Relaxed structures from a DFT study of Fe on Al's site at the threading screw (c-type) dislocation in AlN (P63mc)

They can include metastable forms and reference structures, such as a clean host or a free molecule. Learned potentials proposed many of the starting structures, and made any amorphous part.

The defect in the dipole's cell (Al335FeN336, charge -2, net moment 3 μB), relaxed in r2SCAN:
672
Lattice="17.0646 -18.8737 2.4891 20.2065 18.8737 -2.4891 0 0 9.9566" pbc="T T T"
N 26.64 11.675 -1.428
N 17.376 11.684 -1.328
N 15.833 14.356 -1.323
N 20.459 11.696 -1.207
N 23.552 11.692 -1.242
N 18.91 14.411 -1.107
N 22.007 14.405 -1.061
Al 14.232 9.893 -1.012
Al 26.672 9.876 -0.878
Al 15.803 7.229 -0.805
Al 17.351 9.895 -0.758
Al 15.792 12.564 -0.826
N 20.458 17.114 -0.814
Al 25.123 7.182 -0.742
Al 23.564 9.888 -0.691
Al 25.12 12.581 -0.688
Al 18.902 7.197 -0.633
Al 22.012 7.192 -0.612
Al 20.454 9.893 -0.65
Al 18.897 12.594 -0.626
Al 22.009 12.588 -0.581
Al 17.348 4.509 -0.532
Al 23.578 4.493 -0.507
Al 17.333 15.291 -0.529
Al 20.457 4.501 -0.447
Al 20.452 15.284 -0.403
Al 18.907 1.815 -0.202
Al 22.023 1.809 -0.201
N 31.178 1.881 -0.06
N 4.909 4.512 -0.125
Al 17.318 -0.875 0.124
Al 23.528 -0.877 0.14
Al 1.794 0.888 0.068
Al 4.894 0.888 0.06
Al 35.944 0.885 0.114
N 9.318 2.096 0.092
N 7.974 4.624 0.078
Al 14.148 -0.908 0.247
Al 7.937 0.937 0.19
Al 32.73 0.918 0.226
N 32.826 4.519 0.19
Al 26.575 -0.9 0.32
N 9.596 7.21 0.404
Al 15.77 -3.576 0.516
Al 25.096 -3.584 0.55
Al 6.453 3.596 0.457
Al 11.029 1.464 0.592
N 11.15 4.517 0.591
N 11.154 9.888 0.555
N 29.806 -4.517 0.677
N 29.701 4.495 0.669
Al 12.68 -3.557 0.845
Fe 29.718 -1.429 0.786
Al 7.979 6.348 0.802
N 12.708 7.205 0.774
Al 26.611 -6.332 0.907
Al 31.306 3.523 0.875
Al 9.445 3.765 0.853
N 28.187 7.187 0.877
N 14.26 9.896 0.89
N 7.967 -4.501 1.025
Al 28.122 -3.723 0.966
N 12.841 1.952 1.022
N 26.633 9.873 1.021
N 9.541 -1.771 1.117
N 26.629 4.472 1.131
N 14.273 4.551 1.133
N 15.816 7.21 1.096
N 17.363 9.901 1.142
N 15.811 12.597 1.069
Al 11.13 -6.291 1.176
N 31.571 -1.866 1.164
Al 11.115 6.3 1.177
N 25.087 7.181 1.155
N 23.544 9.894 1.209
N 25.09 12.596 1.215
Al 9.572 -8.995 1.313
Al 29.746 -6.294 1.28
N 4.9 -4.476 1.327
N 28.196 1.707 1.336
Al 29.778 6.27 1.272
N 18.903 7.185 1.268
N 21.997 7.185 1.29
Al 12.672 8.997 1.329
N 20.452 9.897 1.251
N 18.907 12.61 1.274
N 21.999 12.603 1.319
N 17.345 4.476 1.369
N 23.545 4.475 1.396
N 17.352 15.32 1.364
Al 8.014 -6.302 1.537
Al 9.558 -3.619 1.461
N 6.435 -1.772 1.495
N 20.444 4.476 1.455
Al 28.222 8.976 1.462
Al 14.224 11.689 1.479
N 20.451 15.307 1.496
Al 31.309 -3.617 1.638
N 3.353 -1.766 1.647
N 34.427 -1.729 1.611
N 15.753 1.754 1.621
N 25.067 1.771 1.585
Al 28.215 3.585 1.593
Al 12.688 3.653 1.571
Al 14.231 6.342 1.597
Al 26.667 6.283 1.64
Al 15.787 9.008 1.633
N 18.879 1.773 1.698
N 21.987 1.772 1.702
Al 25.108 8.979 1.717
Al 17.338 11.694 1.749
Al 26.653 11.651 1.655
Al 15.765 14.39 1.729
Al 17.334 6.299 1.832
Al 18.894 8.993 1.808
Al 22.002 8.991 1.839
Al 23.556 11.685 1.836
Al 6.473 -3.604 1.887
Al 15.766 3.609 1.948
Al 20.446 6.295 1.927
Al 23.557 6.292 1.87
Al 20.446 11.692 1.869
N 17.306 -0.926 2.019
N 20.427 -0.92 2.008
N 23.536 -0.927 2.046
N 1.791 0.93 1.97
N 4.889 0.936 1.965
N 35.944 0.942 2.011
Al 25.113 3.603 1.975
Al 18.88 14.393 1.966
Al 22.001 14.384 2.015
Al 3.361 -3.595 2.057
Al 10.739 -0.823 2.061
N 7.919 0.952 2.052
N 32.74 1.01 2.147
Al 18.882 3.604 2.099
Al 21.998 3.602 2.108
N 14.115 -0.953 2.167
Al 7.92 -0.88 2.158
N 26.611 -0.939 2.201
Al 29.325 0.51 2.178
Al 14.087 0.966 2.234
N 18.863 -14.373 2.317
N 18.873 -3.606 2.282
N 21.986 -3.608 2.3
Al 4.906 -0.906 2.304
Al 32.82 -0.897 2.256
N 10.882 0.899 2.289
Al 26.535 0.892 2.289
Al 20.44 17.075 2.26
N 15.74 -14.372 2.408
N 15.755 -3.611 2.414
Al 1.803 -0.904 2.356
Al 35.963 -0.899 2.359
Al 17.305 0.915 2.363
Al 20.43 0.914 2.394
Al 23.533 0.913 2.385
N 6.468 3.629 2.363
N 17.313 -11.686 2.509
N 20.423 -11.675 2.48
N 18.872 -8.986 2.525
N 17.319 -6.295 2.505
N 20.429 -6.291 2.454
N 25.099 -3.618 2.455
N 23.519 -11.643 2.602
N 15.767 -9.002 2.635
N 21.979 -8.974 2.56
N 23.543 -6.299 2.553
N 14.199 -11.674 2.685
N 25.096 -8.997 2.744
N 14.213 -6.344 2.702
N 12.655 -3.704 2.742
Al 18.868 -1.775 2.691
Al 21.982 -1.777 2.707
N 29.752 -1.184 2.717
Al 3.349 1.784 2.652
Al 6.432 1.787 2.738
N 9.557 3.688 2.706
N 8.025 6.326 2.702
Al 20.418 -15.294 2.837
N 26.641 -6.338 2.806
N 28.176 -3.734 2.833
Al 15.738 -1.756 2.764
Al 25.08 -1.78 2.836
Al 34.38 1.783 2.759
N 31.274 3.681 2.78
Al 17.311 -15.294 2.858
N 12.641 -8.995 2.884
Al 20.429 -4.472 2.933
Al 14.2 -15.297 3.018
Al 18.874 -12.597 3.025
N 11.073 -11.68 2.987
Al 17.326 -4.473 2.986
Al 23.532 -4.478 3.021
Al 9.505 1.821 2.977
Al 4.907 4.487 2.951
Al 15.77 -12.598 3.125
Al 21.969 -12.587 3.072
Al 17.333 -9.899 3.145
Al 20.426 -9.885 3.11
Al 18.88 -7.18 3.082
Al 21.975 -7.173 3.111
N 11.083 -6.307 3.075
N 11.163 6.266 3.079
Al 23.512 -9.871 3.228
N 9.532 -8.993 3.211
Al 15.792 -7.206 3.204
N 29.779 -6.296 3.182
Al 14.247 -4.543 3.2
Al 28.151 -1.904 3.171
Al 7.987 4.513 3.204
Al 32.88 4.526 3.234
N 29.734 6.302 3.173
N 12.71 8.972 3.23
Al 14.228 -9.891 3.323
Al 25.067 -7.201 3.293
Al 26.598 -4.534 3.308
N 9.414 -3.737 3.342
Al 12.725 -1.974 3.336
Al 31.329 1.937 3.326
Al 12.668 -12.587 3.367
N 7.953 -6.335 3.438
N 28.189 8.986 3.362
N 14.265 11.677 3.378
Al 26.632 -9.878 3.483
Al 12.676 -7.202 3.478
N 31.31 -3.565 3.531
N 12.68 3.476 3.487
N 28.08 3.714 3.457
N 14.25 6.271 3.491
N 26.61 6.32 3.542
Al 9.569 7.186 3.475
N 15.81 8.98 3.531
Al 11.12 -9.899 3.617
Al 28.185 -7.19 3.597
N 25.082 8.992 3.618
Al 11.124 9.89 3.635
N 17.366 11.686 3.646
N 26.634 11.671 3.556
N 15.832 14.389 3.615
Al 11.097 -4.503 3.656
N 10.976 -1.438 3.7
Al 11.082 4.466 3.685
Al 29.747 4.51 3.739
N 17.351 6.274 3.731
N 18.906 8.981 3.708
N 21.997 8.987 3.74
N 23.548 11.699 3.737
Al 9.565 -7.208 3.828
Al 29.712 -4.509 3.776
N 6.424 -3.575 3.797
N 29.6 1.28 3.783
N 15.791 3.567 3.839
N 20.446 6.278 3.826
N 23.535 6.28 3.772
N 20.456 11.695 3.771
N 25.071 3.58 3.884
Al 12.662 7.188 3.864
Al 28.217 7.198 3.948
N 18.909 14.403 3.869
N 22.008 14.407 3.917
N 3.338 -3.57 3.957
N 7.918 -0.864 4.011
N 18.888 3.578 3.997
N 21.983 3.577 4.007
Al 14.226 9.889 3.968
Al 7.966 -4.589 4.147
N 26.527 0.871 4.134
Al 26.664 9.878 4.103
Al 15.786 12.585 4.135
Al 9.315 -2.051 4.155
Al 31.08 -1.747 4.195
N 4.883 -0.872 4.204
N 32.796 -0.837 4.153
N 14.134 0.864 4.163
Al 27.954 2.016 4.226
Al 14.192 4.479 4.176
Al 26.621 4.576 4.249
Al 15.775 7.194 4.17
Al 25.097 7.213 4.238
Al 17.339 9.89 4.216
N 20.465 17.109 4.161
N 1.793 -0.875 4.255
N 35.954 -0.869 4.253
N 17.314 0.878 4.255
N 20.427 0.884 4.292
N 23.514 0.883 4.284
Al 18.886 7.193 4.343
Al 20.447 9.892 4.328
Al 23.555 9.898 4.288
Al 25.119 12.587 4.291
Al 4.903 -4.498 4.405
Al 17.315 4.498 4.445
Al 21.997 7.197 4.367
Al 18.895 12.587 4.351
Al 22.006 12.59 4.398
Al 12.499 1.74 4.468
Al 20.436 4.501 4.531
Al 23.544 4.503 4.474
Al 17.338 15.273 4.452
Al 6.449 -1.797 4.619
N 18.888 -1.805 4.591
N 22 -1.807 4.607
Al 34.349 -1.79 4.646
N 3.377 1.813 4.553
N 6.513 1.815 4.64
Al 15.717 1.804 4.637
Al 20.454 15.28 4.573
N 20.422 -15.257 4.738
Al 3.351 -1.802 4.729
N 15.794 -1.817 4.663
N 25.122 -1.813 4.734
Al 25.071 1.812 4.724
N 34.45 1.837 4.652
N 17.31 -15.255 4.758
N 20.44 -4.494 4.834
Al 18.864 1.809 4.766
Al 21.978 1.811 4.785
N 9.69 1.901 4.832
N 14.191 -15.243 4.913
N 18.876 -12.574 4.925
N 17.328 -4.502 4.887
N 23.56 -4.5 4.925
N 4.937 4.503 4.854
N 15.761 -12.571 5.024
N 21.984 -12.566 4.973
N 17.329 -9.893 5.045
N 20.435 -9.88 5.011
N 18.883 -7.19 4.983
N 21.993 -7.184 5.013
N 28.253 -1.888 5.028
Al 1.819 0.888 5.047
Al 4.938 0.884 5.049
N 23.54 -9.875 5.127
N 15.788 -7.224 5.102
N 14.255 -4.604 5.098
Al 17.339 -0.878 5.096
Al 20.441 -0.88 5.085
Al 23.552 -0.878 5.125
Al 8.145 0.941 5.126
Al 35.99 0.891 5.081
N 8.06 4.526 5.096
N 32.905 4.614 5.13
Al 17.305 -17.087 5.16
N 14.211 -9.878 5.222
N 25.104 -7.208 5.192
N 26.666 -4.536 5.2
N 12.881 -2.058 5.176
Al 32.944 0.927 5.242
N 31.539 2.073 5.157
N 12.649 -12.539 5.259
Al 14.277 -0.92 5.262
Al 26.72 -0.923 5.257
Al 18.872 -14.394 5.395
N 26.668 -9.892 5.382
N 12.649 -7.209 5.38
Al 18.886 -3.573 5.36
Al 21.993 -3.575 5.378
Al 6.483 3.582 5.448
N 9.614 7.197 5.373
Al 15.766 -14.393 5.487
N 11.09 -9.889 5.518
N 28.231 -7.205 5.497
Al 20.434 -6.272 5.532
Al 15.782 -3.588 5.481
Al 25.1 -3.579 5.543
N 11.158 9.886 5.534
Al 17.331 -11.696 5.586
Al 20.426 -11.686 5.558
Al 18.883 -8.983 5.601
Al 21.977 -8.974 5.64
Al 17.338 -6.281 5.579
Al 23.538 -6.277 5.634
N 11.08 -4.515 5.558
Al 11.166 -1.319 5.635
N 11.2 4.503 5.582
N 29.731 4.513 5.634
Al 23.516 -11.673 5.689
Al 15.794 -9.001 5.714
N 9.533 -7.205 5.728
N 29.798 -4.509 5.67
Al 29.84 1.43 5.653
Al 14.231 -11.678 5.757
Al 25.081 -8.991 5.823
Al 14.261 -6.341 5.792
Al 9.585 3.537 5.779
Al 8.02 6.296 5.772
N 12.71 7.197 5.76
N 28.187 7.205 5.849
Al 26.635 -6.299 5.881
Al 12.765 -3.745 5.878
Al 28.188 -3.549 5.895
Al 31.434 3.753 5.902
N 14.263 9.888 5.867
Al 12.677 -8.996 5.961
N 7.968 -4.541 6.049
N 9.377 -1.927 5.973
N 28.04 1.941 6.045
N 26.643 9.896 6.003
N 15.843 12.557 6.036
Al 11.122 -11.683 6.072
Al 11.124 -6.303 6.138
N 14.288 4.508 6.06
N 15.818 7.199 6.066
N 25.084 7.205 6.139
N 17.371 9.885 6.115
N 31.312 -1.736 6.194
N 26.621 4.542 6.153
Al 11.118 6.283 6.161
Al 29.779 6.295 6.243
N 18.908 7.184 6.244
N 20.457 9.896 6.229
N 23.547 9.904 6.189
N 25.103 12.608 6.191
Al 9.571 -8.994 6.289
Al 29.737 -6.279 6.271
N 4.9 -4.468 6.305
N 17.355 4.484 6.347
N 22 7.187 6.269
Al 12.676 8.992 6.308
N 18.918 12.602 6.253
N 22.008 12.606 6.298
N 12.808 1.796 6.358
N 20.452 4.477 6.433
N 23.548 4.475 6.374
Al 28.228 8.991 6.441
Al 14.236 11.682 6.449
N 17.383 15.305 6.36
Al 8.012 -6.33 6.536
Al 9.557 -3.651 6.503
Al 31.305 -3.594 6.545
N 34.445 -1.771 6.547
N 6.473 -1.739 6.517
N 15.85 1.783 6.538
Al 14.239 6.313 6.55
N 20.469 15.307 6.473
N 3.365 -1.762 6.631
N 25.121 1.754 6.62
Al 28.204 3.648 6.594
Al 12.71 3.653 6.552
Al 26.665 6.329 6.643
Al 15.789 8.998 6.606
Al 26.676 11.685 6.632
N 18.907 1.775 6.669
N 22.007 1.772 6.686
Al 25.112 8.999 6.7
Al 17.357 11.669 6.728
Al 15.833 14.311 6.731
Al 17.34 6.302 6.81
Al 23.561 6.295 6.849
Al 18.901 8.987 6.786
Al 22.008 8.993 6.817
Al 20.457 11.689 6.848
Al 23.567 11.694 6.814
Al 6.479 -3.593 6.864
N 1.82 0.929 6.947
N 4.941 0.938 6.944
Al 15.786 3.617 6.922
Al 20.451 6.295 6.905
Al 18.909 14.383 6.949
Al 3.364 -3.593 7.039
N 17.339 -0.923 7.002
N 20.447 -0.92 6.986
N 23.562 -0.926 7.021
N 35.99 0.937 6.985
N 8.149 1.002 7.043
Al 25.123 3.605 6.957
Al 22.018 14.385 6.994
N 17.33 -17.056 7.058
Al 8.1 -0.919 7.115
N 14.264 -0.931 7.133
Al 11.609 0.607 7.128
N 32.949 0.946 7.107
Al 18.894 3.606 7.073
Al 22.007 3.602 7.09
N 26.741 -0.957 7.172
Al 32.954 -0.891 7.217
Al 30.152 -0.785 7.188
Al 14.383 0.907 7.237
Al 26.767 0.952 7.233
Al 20.467 17.075 7.241
N 18.881 -14.372 7.296
N 18.885 -3.607 7.261
N 21.998 -3.609 7.278
Al 1.814 -0.905 7.335
Al 4.933 -0.903 7.29
Al 35.979 -0.905 7.328
Al 17.362 0.919 7.346
N 6.492 3.63 7.344
N 15.768 -14.361 7.387
N 20.437 -6.293 7.433
N 15.772 -3.615 7.386
N 25.115 -3.612 7.441
Al 20.455 0.914 7.372
Al 23.573 0.913 7.363
N 29.946 0.946 7.41
N 17.326 -11.681 7.487
N 20.436 -11.679 7.459
N 18.88 -8.987 7.503
N 21.989 -8.982 7.54
N 17.328 -6.297 7.481
N 23.551 -6.297 7.534
N 23.546 -11.673 7.585
N 15.777 -8.992 7.614
N 11.162 -1.108 7.612
Al 3.377 1.784 7.627
N 14.223 -11.645 7.657
N 25.104 -9.002 7.72
N 14.226 -6.334 7.692
N 12.692 -3.717 7.745
Al 18.89 -1.777 7.672
Al 22.001 -1.777 7.683
Al 6.508 1.776 7.674
N 9.613 3.698 7.68
N 8.035 6.343 7.663
Al 17.331 -15.292 7.837
Al 20.437 -15.295 7.815
N 26.656 -6.34 7.773
N 28.218 -3.693 7.792
Al 15.791 -1.776 7.777
Al 25.125 -1.758 7.777
Al 34.448 1.782 7.776
N 31.338 3.689 7.757
N 12.647 -8.987 7.862
Al 20.439 -4.474 7.912
Al 4.919 4.48 7.932
Al 14.23 -15.279 7.984
Al 18.884 -12.596 8.004
N 11.088 -11.664 7.975
N 11.088 -6.295 8.04
Al 17.338 -4.478 7.962
Al 23.544 -4.474 8.005
Al 31.389 1.831 8.04
Al 15.783 -12.588 8.1
Al 21.982 -12.595 8.054
Al 17.339 -9.895 8.125
Al 20.433 -9.888 8.089
Al 18.887 -7.182 8.06
Al 21.983 -7.177 8.09
Al 12.716 -1.883 8.107
Al 8.008 4.536 8.139
N 11.162 6.312 8.062
N 29.739 6.269 8.144
Al 23.526 -9.887 8.204
N 9.536 -8.977 8.19
Al 15.801 -7.201 8.188
N 29.784 -6.294 8.171
Al 14.27 -4.531 8.217
Al 9.549 1.955 8.226
N 12.715 8.989 8.208
Al 14.24 -9.874 8.303
Al 25.077 -7.202 8.265
Al 26.627 -4.536 8.251
Al 32.908 4.512 8.254
N 28.195 8.972 8.341
N 14.274 11.674 8.35
Al 12.706 -12.534 8.354
N 7.991 -6.28 8.431
N 31.45 -3.691 8.432
N 9.562 -3.555 8.398
Al 28.124 -1.961 8.37
N 12.823 3.767 8.408
Al 26.637 -9.888 8.458
Al 12.682 -7.195 8.452
N 28.226 3.489 8.501
N 14.297 6.341 8.452
N 26.652 6.264 8.538
Al 9.565 7.201 8.458
N 15.826 9.001 8.507
Al 11.124 -9.884 8.598
Al 28.192 -7.189 8.58
N 25.096 8.975 8.598
Al 11.123 9.888 8.612
Al 11.157 -4.509 8.655
Al 29.777 -4.486 8.736
N 11.291 1.362 8.71
Al 11.139 4.525 8.656
Al 29.817 4.472 8.73
N 17.367 6.286 8.713
N 23.55 6.271 8.748
N 18.915 8.982 8.688
N 22.004 8.983 8.718
Al 9.58 -7.192 8.817
N 6.454 -3.557 8.756
N 29.863 -1.417 8.8
N 15.821 3.589 8.832
N 25.105 3.567 8.848
N 20.458 6.277 8.805
Al 12.679 7.209 8.829
N 3.358 -3.568 8.937
Al 28.235 7.179 8.937
N 8.099 -0.848 9.021
N 18.912 3.58 8.973
N 22.007 3.577 8.988
Al 8.043 -4.487 9.098
Al 9.812 -1.742 9.097
N 32.946 -0.86 9.072
N 14.361 0.876 9.082
N 1.816 -0.875 9.233
N 4.931 -0.872 9.183
N 35.992 -0.869 9.226
N 17.373 0.887 9.246
N 26.76 0.88 9.152
Al 12.949 2.055 9.159
Al 26.707 4.467 9.202
Al 14.281 4.606 9.187
Al 31.528 -2.006 9.289
N 20.461 0.886 9.272
N 23.576 0.881 9.256
Al 4.933 -4.485 9.38
Al 28.445 1.725 9.363
Al 6.545 -1.791 9.546
N 3.343 1.816 9.525
N 18.873 -1.804 9.572
N 21.983 -1.806 9.583
N 6.424 1.836 9.566
Al 25.18 1.803 9.636
N 17.325 -15.257 9.738
N 20.437 -15.257 9.715
Al 3.383 -1.8 9.702
N 15.745 -1.807 9.677
N 25.069 -1.812 9.675
Al 34.428 -1.791 9.666
Al 15.813 1.817 9.681
N 34.359 1.81 9.679
N 20.433 -4.493 9.812
N 14.214 -15.249 9.889
N 18.879 -12.573 9.904
N 17.314 -4.496 9.865
N 23.55 -4.501 9.904
N 15.766 -12.568 10.001
N 21.988 -12.571 9.953
N 17.325 -9.886 10.024
N 20.432 -9.88 9.99
N 18.876 -7.187 9.962
N 21.987 -7.185 9.989
N 12.608 -1.877 9.97
Al 17.33 -17.09 10.141
N 23.535 -9.877 10.102
N 15.771 -7.202 10.086
N 26.628 -4.6 10.147
N 14.207 -4.532 10.108
Al 20.431 -0.879 10.063
N 14.21 -9.876 10.203
N 25.089 -7.223 10.164
N 27.936 -2.047 10.192
N 12.664 -12.55 10.252
Al 18.877 -3.572 10.339
Al 18.881 -14.394 10.373
N 26.664 -9.884 10.359
N 12.64 -7.203 10.351
Al 21.986 -3.574 10.356
Al 15.778 -14.39 10.462
Al 20.428 -11.687 10.536
N 11.09 -9.893 10.497
N 28.225 -7.207 10.482
Al 20.429 -6.271 10.51
N 11.074 -4.516 10.548
Al 17.332 -11.692 10.565
Al 18.88 -8.981 10.58
Al 21.974 -8.974 10.616
Al 17.33 -6.275 10.561
Al 23.531 -6.279 10.608
Al 14.238 -11.676 10.744
Al 23.518 -11.673 10.659
Al 15.787 -8.989 10.694
N 9.538 -7.201 10.715
Al 25.072 -8.996 10.799
Al 14.232 -6.302 10.766
Al 12.675 -8.991 10.94
Al 11.123 -11.692 11.046
N 17.295 -17.06 12.042
